Relaxed structures from a DFT study of the step O-SiH2I* + H2O → O-SiH2(OH)* + HI (earlier: SiH2I2 binds at O-H and loses I as HI) on α-cristobalite SiO2(101) with 4.9 single silanols per nm²

They can include metastable forms, forms that only their symmetry keeps from distorting, and reference structures, such as a clean host or a free molecule. Many lattices were held, and may come from another functional. Learned potentials proposed many of the starting structures, and made any amorphous part.

A slab (18 H, 65 O and 33 Si atoms), relaxed in r2SCAN+rVV10 with the first 40 atoms held:
116
Lattice="12.8567 0 0 -2.0524 12.6918 0 0 0 20" pbc="T T F"
H 7.08 2.814 4.75
H 3.353 5.987 4.75
H -0.375 9.16 4.75
H 8.755 12.333 4.75
H 1.73 0.184 5.224
H 10.859 3.357 5.224
H 7.132 6.53 5.224
H 3.405 9.703 5.224
O 5.86 1.102 6.082
Si 6.589 2.542 6.105
O 2.133 4.275 6.082
Si 2.862 5.715 6.105
O 11.262 7.448 6.082
Si -0.866 8.888 6.105
O 7.535 10.621 6.082
Si 8.264 12.061 6.105
O 9.267 0.518 6.524
O 5.539 3.691 6.524
O 1.812 6.864 6.524
O 10.941 10.037 6.524
Si 2.254 0.295 6.593
O 0 2.816 6.648
Si 11.383 3.467 6.593
O 9.129 5.989 6.648
Si 7.656 6.64 6.593
O 5.402 9.162 6.648
Si 3.929 9.813 6.593
O 1.675 12.335 6.648
O 2.383 1.84 7.04
O 11.512 5.013 7.04
O 7.785 8.186 7.04
O 4.058 11.358 7.04
Si 5.232 0.017 7.095
Si 1.505 3.19 7.095
Si 10.634 6.363 7.095
Si 6.907 9.536 7.095
O 7.806 2.577 7.164
O 4.078 5.75 7.164
O 0.351 8.923 7.164
O 9.481 12.096 7.164
Si 9.11 1.722 7.597
O 10.409 2.68 7.614
Si 5.378 4.891 7.604
O 6.679 5.849 7.615
Si 1.648 8.065 7.602
O 2.954 9.017 7.618
Si 10.777 11.237 7.603
O -0.773 12.189 7.616
O 5.263 0.625 8.591
O 1.54 3.837 8.571
O 10.67 7.016 8.568
O 6.899 10.164 8.585
O 8.944 1.147 9.093
O 5.194 4.31 9.102
O 1.435 7.486 9.096
O 10.545 10.669 9.097
Si 4.612 0.384 10.046
O 0.139 2.127 9.978
Si 0.885 3.564 10.015
O 9.18 5.365 9.952
Si 9.99 6.766 10.003
O 1.758 11.67 10.043
O 5.468 8.538 10.073
Si 6.268 9.95 10.054
O 8.983 7.976 10.344
O 3.598 1.603 10.364
O -0.161 4.746 10.356
O 5.277 11.17 10.419
Si 9.444 1.396 10.613
Si 5.679 4.513 10.635
Si 1.915 7.665 10.63
Si 11.069 10.842 10.62
O 3.391 7.042 10.836
O -0.32 10.197 10.766
O 10.905 0.764 10.871
O 7.156 3.911 10.874
O 9.574 2.967 10.961
O 5.788 6.084 11.005
O 2.047 9.22 11.048
O -1.644 12.401 11.025
Si 12.458 1.104 11.123
O 2.05 3.602 11.139
Si 8.7 4.316 11.098
O 11.147 6.749 11.135
Si 4.922 7.437 11.129
Si 1.2 10.6 11.132
O 5.766 0.415 11.182
O 7.453 9.963 11.152
Si 3.364 2.73 11.504
Si -0.398 5.875 11.496
Si 8.759 9.081 11.51
Si 5.086 12.325 11.545
O 8.375 0.667 11.569
O 4.637 3.726 11.593
O 0.879 6.866 11.583
O 10.041 10.064 11.6
O -0.171 1.802 12.58
O 8.924 5.002 12.561
O 5.029 8.039 12.649
O 1.351 11.251 12.609
H 0.734 1.756 12.925
O 3.006 2.015 12.924
H 9.829 4.955 12.904
O -0.755 5.157 12.915
O 8.407 8.344 12.917
H 8.745 7.451 13.048
H 5.923 8.148 13.002
O 4.99 11.689 13.01
H 3.397 1.151 13.098
H -0.396 4.275 13.067
H 1.9 10.718 13.221
H 3.628 9.087 13.548
O 3.282 9.867 14.014
Si 4.448 10.975 14.361
H 5.602 10.322 15.012
H 3.792 11.977 15.22

A slab (18 H, 65 O and 33 Si atoms), relaxed in rev-vdW-DF2 with the first 40 atoms held:
116
Lattice="12.8567 0 0 -2.0524 12.6918 0 0 0 20" pbc="T T F"
H 7.08 2.814 4.75
H 3.353 5.987 4.75
H -0.375 9.16 4.75
H 8.755 12.333 4.75
H 1.73 0.184 5.224
H 10.859 3.357 5.224
H 7.132 6.53 5.224
H 3.405 9.703 5.224
O 5.86 1.102 6.082
Si 6.589 2.542 6.105
O 2.133 4.275 6.082
Si 2.862 5.715 6.105
O 11.262 7.448 6.082
Si -0.866 8.888 6.105
O 7.535 10.621 6.082
Si 8.264 12.061 6.105
O 9.267 0.518 6.524
O 5.539 3.691 6.524
O 1.812 6.864 6.524
O 10.941 10.037 6.524
Si 2.254 0.295 6.593
O 0 2.816 6.648
Si 11.383 3.467 6.593
O 9.129 5.989 6.648
Si 7.656 6.64 6.593
O 5.402 9.162 6.648
Si 3.929 9.813 6.593
O 1.675 12.335 6.648
O 2.383 1.84 7.04
O 11.512 5.013 7.04
O 7.785 8.186 7.04
O 4.058 11.358 7.04
Si 5.232 0.017 7.095
Si 1.505 3.19 7.095
Si 10.634 6.363 7.095
Si 6.907 9.536 7.095
O 7.806 2.577 7.164
O 4.078 5.75 7.164
O 0.351 8.923 7.164
O 9.481 12.096 7.164
Si 9.111 1.718 7.618
O 10.419 2.681 7.646
Si 5.379 4.886 7.626
O 6.689 5.851 7.648
Si 1.649 8.06 7.624
Si 10.778 11.232 7.626
O -0.763 12.19 7.649
O 2.964 9.018 7.651
O 5.27 0.632 8.604
O 1.545 3.846 8.582
O 10.675 7.028 8.578
O 6.897 10.175 8.597
O 8.93 1.13 9.121
O 5.181 4.29 9.131
O 1.421 7.464 9.124
O 10.528 10.655 9.127
O 0.143 2.109 9.994
Si 0.878 3.566 10.032
O 9.179 5.352 9.967
Si 9.981 6.771 10.018
Si 4.603 0.385 10.065
O 5.466 8.525 10.094
Si 6.256 9.957 10.074
O 1.755 11.653 10.059
O 3.565 1.605 10.37
O -0.195 4.746 10.364
O 8.949 7.981 10.35
O 5.241 11.176 10.44
Si 9.456 1.378 10.647
Si 5.691 4.488 10.672
Si 1.925 7.638 10.666
Si 11.076 10.816 10.659
O -0.311 10.138 10.785
O 10.915 0.707 10.896
O 7.171 3.853 10.9
O 3.402 6.982 10.862
O 9.627 2.958 11.001
O 5.836 6.068 11.048
Si 8.716 4.3 11.133
O 2.091 9.201 11.089
O -1.6 12.382 11.076
O 5.747 0.44 11.229
Si 12.472 1.083 11.16
O 2.039 3.63 11.177
O 11.136 6.777 11.171
Si 4.935 7.416 11.168
O 7.443 9.996 11.189
Si 1.211 10.577 11.167
Si 3.348 2.724 11.54
Si -0.417 5.868 11.531
Si 8.738 9.076 11.546
O 8.376 0.67 11.627
O 0.883 6.848 11.643
Si 5.071 12.328 11.591
O 4.643 3.71 11.652
O 10.045 10.044 11.661
O -0.172 1.802 12.625
O 8.928 5.002 12.606
O 5.031 8.025 12.701
O 1.349 11.236 12.655
O -0.804 5.129 12.948
O 8.35 8.314 12.949
H 0.744 1.756 12.973
O 2.963 1.986 12.958
H 9.845 4.955 12.951
H 3.358 1.11 13.125
H -0.448 4.23 13.088
H 8.691 7.408 13.07
H 5.939 8.122 13.055
O 4.98 11.684 13.065
H 1.902 10.692 13.275
H 3.635 9.071 13.628
O 3.269 9.856 14.097
Si 4.432 10.991 14.442
H 5.599 10.356 15.11
H 3.749 12.008 15.278

A slab (18 H, 65 O and 33 Si atoms), relaxed in PBEsol with the first 40 atoms held:
116
Lattice="12.8567 0 0 -2.0524 12.6918 0 0 0 20" pbc="T T F"
H 7.08 2.814 4.75
H 3.353 5.987 4.75
H -0.375 9.16 4.75
H 8.755 12.333 4.75
H 1.73 0.184 5.224
H 10.859 3.357 5.224
H 7.132 6.53 5.224
H 3.405 9.703 5.224
O 5.86 1.102 6.082
Si 6.589 2.542 6.105
O 2.133 4.275 6.082
Si 2.862 5.715 6.105
O 11.262 7.448 6.082
Si -0.866 8.888 6.105
O 7.535 10.621 6.082
Si 8.264 12.061 6.105
O 9.267 0.518 6.524
O 5.539 3.691 6.524
O 1.812 6.864 6.524
O 10.941 10.037 6.524
Si 2.254 0.295 6.593
O 0 2.816 6.648
Si 11.383 3.467 6.593
O 9.129 5.989 6.648
Si 7.656 6.64 6.593
O 5.402 9.162 6.648
Si 3.929 9.813 6.593
O 1.675 12.335 6.648
O 2.383 1.84 7.04
O 11.512 5.013 7.04
O 7.785 8.186 7.04
O 4.058 11.358 7.04
Si 5.232 0.017 7.095
Si 1.505 3.19 7.095
Si 10.634 6.363 7.095
Si 6.907 9.536 7.095
O 7.806 2.577 7.164
O 4.078 5.75 7.164
O 0.351 8.923 7.164
O 9.481 12.096 7.164
Si 9.114 1.722 7.612
O 10.417 2.683 7.634
Si 5.381 4.89 7.622
O 6.686 5.852 7.635
Si 1.649 8.061 7.618
O 2.961 9.017 7.639
Si 10.78 11.235 7.622
O -0.764 12.19 7.636
O 5.259 0.611 8.609
O 1.546 3.843 8.577
O 10.681 7.021 8.574
O 6.886 10.151 8.605
O 8.954 1.16 9.125
O 5.203 4.32 9.137
O 1.422 7.477 9.118
O 10.545 10.687 9.133
O 0.143 2.113 9.985
Si 0.877 3.565 10.021
O 9.141 5.382 9.95
Si 9.975 6.778 10.005
Si 4.605 0.38 10.075
O 5.421 8.553 10.125
Si 6.255 9.955 10.086
O 1.742 11.663 10.096
O -0.194 4.743 10.344
O 8.969 8.005 10.32
O 3.585 1.612 10.376
O 5.278 11.2 10.453
Si 9.444 1.434 10.656
Si 5.67 4.527 10.688
Si 1.886 7.651 10.669
Si 11.053 10.853 10.676
O -0.336 10.195 10.841
O 3.362 7.011 10.892
O 10.901 0.793 10.955
O 9.587 3.011 11.007
O 7.15 3.927 10.967
Si 8.7 4.361 11.148
O 5.78 6.103 11.074
O 2.036 9.206 11.097
O -1.652 12.411 11.111
O 5.753 0.435 11.228
Si 12.466 1.133 11.183
O 2.039 3.635 11.157
O 11.121 6.761 11.158
Si 4.886 7.449 11.194
O 7.434 9.964 11.202
Si 1.194 10.597 11.207
Si 3.342 2.735 11.528
Si -0.435 5.852 11.512
Si 8.744 9.064 11.539
O 8.363 0.719 11.62
O 4.625 3.728 11.647
O 0.848 6.844 11.631
Si 5.086 12.352 11.592
O 10.019 10.066 11.657
O -0.123 1.885 12.618
O 8.976 5.087 12.595
O 4.98 8.052 12.727
O 1.376 11.222 12.698
H 0.817 1.862 12.913
O 2.928 2.01 12.943
H 9.917 5.041 12.887
O 12.02 5.091 12.91
O 8.397 8.265 12.924
H -0.524 4.167 13.001
H 8.679 7.328 12.969
H 3.313 1.13 13.118
H 5.891 8.157 13.07
O 5.017 11.729 13.074
H 1.984 10.672 13.273
H 3.711 9.113 13.575
O 3.301 9.882 14.047
Si 4.419 11.044 14.429
H 5.571 10.437 15.158
H 3.679 12.057 15.23
